Relaxed structures: Fm-3m CaF2(111) on Ibam SiS2(100)

9 cells of CaF2(111) on 2 of SiS2(100), with [1-10] along [01-1]; the film is strained by −4.0% and −4.8% in the plane and +4.9% along its normal. The learned potential PET-MAD placed the film on the substrate, for up to three pairs of terminations. DFT then relaxed up to 6 Å on each side of the interface, with the rest of the substrate held and the rest of the film rigid, and the same atoms of each slab alone.

The interface (54 Ca, 108 F, 56 S and 28 Si atoms), relaxed in r2SCAN+rVV10:
246
Lattice="5.5245 9.4937 0 -5.5245 9.4937 0 0 0 53.76" pbc="T T F"
S 0.016 1.127 6.792
S -2.745 8.351 6.783
S 2.779 8.351 6.783
S 0.016 10.62 6.792
Si -4.126 9.482 7.95
Si -1.364 9.481 7.951
Si 1.398 9.482 7.95
Si 4.161 9.481 7.951
S 0.018 8.331 9.097
S -2.745 10.623 9.105
S 2.78 10.623 9.105
S 0.018 17.824 9.097
S 0.009 3.622 9.648
S 0.009 13.116 9.648
S -2.753 5.869 9.654
S 2.771 5.869 9.654
Si -1.373 4.742 10.824
Si 1.39 4.743 10.824
Si -1.373 14.235 10.824
Si 1.39 14.236 10.824
S 0.009 5.869 11.993
S -2.753 13.1 11.984
S 2.772 13.1 11.984
S 0.009 15.363 11.993
S 0 1.128 12.453
S -2.762 8.365 12.453
S 2.762 8.365 12.453
S 0 10.622 12.453
Si -4.143 9.494 13.62
Si -1.381 9.494 13.62
Si 1.381 9.494 13.62
Si 4.143 9.494 13.62
S 0 8.365 14.787
S -2.762 10.622 14.787
S 2.762 10.622 14.787
S 0 17.859 14.787
S 0 3.619 15.242
S -2.762 5.875 15.242
S 2.762 5.875 15.242
S 0 13.112 15.242
Si -1.381 4.747 16.41
Si 1.381 4.747 16.41
Si -1.381 14.24 16.41
Si 1.381 14.241 16.41
S 0 5.875 17.577
S -2.762 13.112 17.577
S 2.762 13.112 17.577
S 0 15.369 17.577
S 0 1.128 18.032
S -2.762 8.365 18.032
S 2.762 8.365 18.032
S 0 10.622 18.032
Si -4.143 9.494 19.2
Si -1.381 9.494 19.2
Si 1.381 9.494 19.2
Si 4.143 9.494 19.2
S 0 8.365 20.367
S -2.762 10.622 20.367
S 2.762 10.622 20.367
S 0 17.859 20.367
S 0.004 3.597 20.821
S -2.758 5.864 20.812
S 2.763 5.862 20.822
S 0.001 13.102 20.82
Si -1.378 4.734 21.983
Si 1.383 4.731 21.991
Si -1.378 14.231 21.994
Si 1.384 14.233 21.986
S 0 5.855 23.159
S -2.758 13.114 23.176
S 2.764 13.113 23.163
S 0.005 15.354 23.165
S 2.799 8.444 23.59
S -2.783 8.292 23.725
S -0.055 10.656 23.696
S 0.072 1.192 23.756
Si 1.393 9.521 24.777
Si 4.147 9.545 24.826
Si -1.369 9.427 24.853
Si -4.138 9.452 24.904
S 0.083 8.286 25.909
S 2.743 10.663 25.97
S -0.067 17.855 26.018
S -2.725 10.508 26.096
F -0.585 2.171 28.73
F 3.079 8.481 28.743
F -2.435 5.34 28.765
F 1.24 5.337 28.771
F -4.245 8.49 28.799
F -0.621 8.499 28.836
F -2.429 11.693 28.838
F 1.226 11.668 28.759
F -0.591 14.829 28.774
Ca 4.93 9.546 29.621
Ca 1.247 9.552 29.65
Ca 3.088 12.712 29.634
Ca 1.241 3.232 29.671
Ca -0.599 6.383 29.676
Ca 3.087 6.386 29.656
Ca -2.439 9.562 29.688
Ca -0.591 12.729 29.685
Ca 1.25 15.877 29.67
F -0.607 4.264 30.516
F -2.44 7.43 30.542
F 1.252 7.438 30.517
F -4.3 10.607 30.515
F -0.582 10.611 30.532
F 3.094 10.601 30.488
F -2.441 13.784 30.533
F 1.261 13.764 30.52
F -0.598 16.938 30.507
F 1.244 3.231 32.07
F -0.591 6.388 32.071
F 3.09 6.399 32.072
F -2.44 9.563 32.071
F 1.254 9.559 32.064
F 4.924 9.557 32.06
F -0.594 12.73 32.075
F 3.088 12.715 32.064
F 1.239 15.884 32.072
Ca -0.598 4.277 32.93
Ca -2.438 7.444 32.93
Ca 1.248 7.447 32.928
Ca -4.284 10.61 32.926
Ca -0.592 10.611 32.929
Ca 3.09 10.608 32.922
Ca -2.438 13.778 32.933
Ca 1.249 13.773 32.932
Ca -0.597 16.942 32.926
F -0.597 2.166 33.784
F -2.436 5.331 33.782
F 1.244 5.332 33.784
F -4.279 8.497 33.781
F -0.595 8.497 33.779
F 3.088 8.498 33.785
F -2.438 11.661 33.781
F 1.248 11.659 33.783
F -0.595 14.827 33.785
F -0.595 4.288 35.345
F -2.437 7.452 35.345
F 1.246 7.453 35.345
F -4.279 10.617 35.345
F -0.595 10.617 35.345
F 3.088 10.617 35.345
F -2.437 13.782 35.345
F 1.246 13.782 35.345
F -0.595 16.946 35.345
Ca -0.596 2.173 36.202
Ca -2.437 5.337 36.202
Ca 1.246 5.337 36.202
Ca -4.279 8.502 36.202
Ca -0.596 8.502 36.202
Ca 3.088 8.502 36.202
Ca -2.437 11.666 36.202
Ca 1.246 11.666 36.202
Ca -0.596 14.831 36.202
F 1.246 3.222 37.058
F -0.595 6.386 37.058
F 3.087 6.386 37.058
F -2.437 9.551 37.058
F 1.246 9.551 37.058
F 4.929 9.551 37.058
F -0.596 12.716 37.058
F 3.088 12.716 37.058
F 1.246 15.88 37.058
F -0.595 2.178 38.632
F -2.437 5.343 38.632
F 1.246 5.343 38.632
F -4.279 8.507 38.632
F -0.595 8.507 38.632
F 3.088 8.507 38.632
F -2.437 11.672 38.632
F 1.246 11.672 38.632
F -0.595 14.836 38.632
Ca 1.246 3.228 39.489
Ca -0.595 6.392 39.489
Ca 3.088 6.392 39.489
Ca -2.437 9.557 39.489
Ca 1.246 9.557 39.489
Ca 4.929 9.557 39.489
Ca -0.596 12.721 39.489
Ca 3.088 12.721 39.489
Ca 1.246 15.886 39.489
F -0.596 4.277 40.345
F -2.437 7.441 40.345
F 1.246 7.441 40.345
F -4.279 10.606 40.345
F -0.596 10.606 40.345
F 3.088 10.606 40.345
F -2.437 13.77 40.345
F 1.246 13.77 40.345
F -0.596 16.935 40.345
F 1.245 3.233 41.919
F -0.597 6.397 41.919
F 3.087 6.397 41.919
F -2.438 9.562 41.919
F 1.245 9.562 41.919
F 4.928 9.562 41.919
F -0.596 12.727 41.919
F 3.087 12.727 41.919
F 1.245 15.891 41.919
Ca -0.6 4.284 42.784
Ca -2.442 7.449 42.784
Ca 1.241 7.449 42.784
Ca -4.284 10.613 42.784
Ca -0.601 10.614 42.784
Ca 3.082 10.614 42.784
Ca -2.442 13.778 42.784
Ca 1.241 13.778 42.784
Ca -0.6 16.943 42.784
F -0.596 2.17 43.637
F -2.438 5.334 43.637
F 1.245 5.334 43.637
F -4.279 8.499 43.637
F -0.596 8.499 43.637
F 3.087 8.499 43.637
F -2.438 11.663 43.637
F 1.245 11.663 43.637
F -0.596 14.828 43.637
F -0.591 4.294 45.188
F -2.432 7.459 45.188
F 1.251 7.459 45.188
F -4.274 10.623 45.188
F -0.591 10.623 45.188
F 3.092 10.623 45.188
F -2.432 13.788 45.188
F 1.251 13.788 45.188
F -0.591 16.952 45.188
Ca -0.592 2.178 46.059
Ca -2.434 5.342 46.059
Ca 1.249 5.342 46.059
Ca -4.275 8.507 46.059
Ca -0.592 8.507 46.059
Ca 3.091 8.507 46.059
Ca -2.434 11.671 46.059
Ca 1.249 11.671 46.059
Ca -0.592 14.836 46.059
F 1.252 3.234 46.955
F -0.59 6.399 46.955
F 3.093 6.399 46.955
F -2.432 9.563 46.955
F 1.252 9.563 46.955
F 4.935 9.563 46.955
F -0.59 12.728 46.955
F 3.093 12.728 46.955
F 1.251 15.892 46.955

The strained slab of Fm-3m CaF2(111) alone (54 Ca and 108 F atoms), relaxed in r2SCAN+rVV10:
162
Lattice="5.5245 9.4937 0 -5.5245 9.4937 0 0 0 32" pbc="T T F"
F -0.594 2.165 6.916
F -2.436 5.33 6.916
F 1.248 5.33 6.916
F -4.277 8.494 6.916
F -0.594 8.495 6.916
F 3.089 8.494 6.916
F -2.436 11.659 6.916
F 1.247 11.659 6.916
F -0.594 14.823 6.916
Ca 1.247 3.218 7.801
Ca -0.595 6.383 7.801
Ca 3.089 6.383 7.801
Ca -2.436 9.547 7.801
Ca 1.247 9.547 7.801
Ca 4.93 9.547 7.801
Ca -0.594 12.712 7.801
Ca 3.089 12.712 7.801
Ca 1.247 15.876 7.801
F -0.594 4.269 8.662
F -2.436 7.434 8.662
F 1.247 7.434 8.662
F -4.277 10.598 8.662
F -0.595 10.598 8.662
F 3.089 10.598 8.662
F -2.436 13.763 8.663
F 1.247 13.763 8.662
F -0.594 16.927 8.662
F 1.246 3.225 10.214
F -0.595 6.39 10.214
F 3.088 6.39 10.214
F -2.436 9.554 10.214
F 1.246 9.554 10.213
F 4.93 9.554 10.214
F -0.595 12.719 10.214
F 3.088 12.719 10.213
F 1.247 15.883 10.214
Ca -0.595 4.277 11.073
Ca -2.437 7.441 11.073
Ca 1.246 7.441 11.073
Ca -4.278 10.606 11.073
Ca -0.595 10.606 11.073
Ca 3.088 10.606 11.072
Ca -2.437 13.77 11.072
Ca 1.246 13.77 11.073
Ca -0.595 16.935 11.073
F -0.595 2.163 11.93
F -2.437 5.328 11.93
F 1.246 5.328 11.93
F -4.278 8.492 11.93
F -0.595 8.492 11.93
F 3.088 8.493 11.93
F -2.437 11.657 11.93
F 1.246 11.657 11.93
F -0.595 14.822 11.93
F -0.596 4.285 13.496
F -2.438 7.449 13.496
F 1.245 7.449 13.496
F -4.279 10.614 13.496
F -0.596 10.614 13.496
F 3.087 10.614 13.496
F -2.438 13.778 13.496
F 1.245 13.778 13.496
F -0.596 16.943 13.496
Ca -0.596 2.169 14.353
Ca -2.438 5.334 14.353
Ca 1.245 5.334 14.353
Ca -4.279 8.498 14.353
Ca -0.596 8.498 14.353
Ca 3.087 8.498 14.353
Ca -2.438 11.663 14.353
Ca 1.245 11.663 14.353
Ca -0.596 14.828 14.353
F 1.245 3.219 15.209
F -0.596 6.383 15.209
F 3.087 6.383 15.209
F -2.438 9.548 15.209
F 1.245 9.548 15.209
F 4.928 9.548 15.209
F -0.596 12.712 15.209
F 3.087 12.712 15.209
F 1.245 15.877 15.209
F -0.596 2.175 16.783
F -2.438 5.34 16.783
F 1.245 5.34 16.783
F -4.279 8.504 16.783
F -0.596 8.504 16.783
F 3.087 8.504 16.783
F -2.438 11.669 16.783
F 1.245 11.669 16.783
F -0.596 14.833 16.783
Ca 1.245 3.224 17.64
Ca -0.596 6.389 17.64
Ca 3.087 6.389 17.64
Ca -2.438 9.553 17.64
Ca 1.245 9.553 17.64
Ca 4.928 9.553 17.64
Ca -0.596 12.718 17.64
Ca 3.087 12.718 17.64
Ca 1.245 15.882 17.64
F -0.596 4.274 18.496
F -2.438 7.438 18.496
F 1.245 7.438 18.496
F -4.279 10.603 18.496
F -0.596 10.603 18.496
F 3.087 10.603 18.496
F -2.438 13.767 18.496
F 1.245 13.767 18.496
F -0.596 16.932 18.496
F 1.244 3.23 20.069
F -0.597 6.394 20.069
F 3.086 6.394 20.069
F -2.439 9.559 20.069
F 1.244 9.559 20.069
F 4.927 9.559 20.069
F -0.597 12.723 20.069
F 3.086 12.723 20.069
F 1.244 15.888 20.069
Ca -0.601 4.281 20.934
Ca -2.443 7.446 20.934
Ca 1.24 7.446 20.934
Ca -4.284 10.61 20.934
Ca -0.601 10.61 20.934
Ca 3.082 10.61 20.934
Ca -2.443 13.775 20.934
Ca 1.24 13.775 20.934
Ca -0.601 16.939 20.934
F -0.597 2.166 21.788
F -2.439 5.331 21.788
F 1.244 5.331 21.788
F -4.28 8.495 21.788
F -0.597 8.495 21.788
F 3.086 8.495 21.788
F -2.439 11.66 21.788
F 1.244 11.66 21.788
F -0.597 14.824 21.788
F -0.592 4.291 23.339
F -2.433 7.455 23.339
F 1.25 7.455 23.339
F -4.275 10.62 23.339
F -0.592 10.62 23.339
F 3.091 10.62 23.339
F -2.433 13.784 23.339
F 1.25 13.784 23.339
F -0.592 16.949 23.339
Ca -0.593 2.174 24.209
Ca -2.434 5.339 24.209
Ca 1.249 5.339 24.209
Ca -4.276 8.503 24.209
Ca -0.593 8.503 24.209
Ca 3.09 8.503 24.209
Ca -2.434 11.668 24.209
Ca 1.249 11.668 24.209
Ca -0.593 14.832 24.209
F 1.251 3.231 25.106
F -0.591 6.395 25.106
F 3.092 6.395 25.106
F -2.432 9.56 25.106
F 1.251 9.56 25.106
F 4.934 9.56 25.106
F -0.591 12.724 25.106
F 3.092 12.724 25.106
F 1.251 15.889 25.106
